Relaxed point defects in Th3Pd6As5 (Pmmn)

Each is one defect in a periodic cell, named by the atoms that it adds and removes. Nearby atoms may have rearranged, and its site needn't be the most stable one. Unless it was free, the lattice is the bulk crystal's, which may come from another functional.

One interstitial H atom (As20HPd24Th12), relaxed in r2SCAN with the lattice free:
57
Lattice="-8.3064 0 0 0 0 -10.1473 12.4597 -12.8401 0" pbc="T T T"
As 3.112 -4.853 -9.912
As -1.041 -4.805 -9.909
Pd -3.118 -3.212 -9.871
Pd 1.035 -3.212 -9.871
As -5.194 -1.62 -9.909
As -1.041 -1.572 -9.912
Pd 7.265 -12.048 -9.062
Pd -1.041 -7.217 -9.062
Pd 11.419 -11.969 -9.036
Pd 3.112 -7.296 -9.036
Th 5.209 -9.633 -7.645
Th 9.322 -9.633 -7.645
Th -3.125 -5.298 -7.558
Th 1.043 -5.298 -7.558
Th -3.11 -1.127 -7.558
Th 1.028 -1.127 -7.558
As -1.041 -3.208 -6.673
As 3.112 -3.217 -6.673
As 3.112 -11.756 -6.588
As 7.265 -11.774 -6.597
As 3.112 -7.509 -6.588
As 7.265 -7.491 -6.597
Pd 3.112 -9.633 -5.166
Pd 7.265 -9.633 -5.168
Pd 5.19 -11.801 -5.062
Pd 9.34 -11.801 -5.062
Pd 1.034 -7.464 -5.062
Pd 5.19 -7.465 -5.062
Pd 3.112 -5.362 -5.104
Pd -1.041 -5.334 -5.136
Pd -5.194 -1.091 -5.136
Pd -1.041 -1.063 -5.104
Pd -3.118 -3.212 -4.979
Pd 1.035 -3.212 -4.979
As 1.069 -9.633 -3.55
As 5.155 -9.633 -3.55
As -3.108 -5.351 -3.57
As 1.026 -5.351 -3.57
As -7.261 -1.074 -3.57
As -3.128 -1.074 -3.57
Th 3.112 -11.716 -2.585
Th 7.265 -11.695 -2.595
Th 7.265 -7.57 -2.595
Th 3.112 -7.549 -2.585
Th -1.041 -3.213 -2.531
Th 3.112 -3.212 -2.531
H 7.265 -9.633 -1.864
Pd 1.039 -5.538 -1.123
Pd 5.185 -5.538 -1.123
Pd -7.275 -0.887 -1.123
Pd -3.114 -0.887 -1.123
Pd 3.112 -9.633 -0.287
As 5.181 -11.286 -0.232
As 9.349 -11.286 -0.232
As 1.043 -7.979 -0.232
As 5.181 -7.979 -0.232
Pd 7.265 -9.633 -0.099
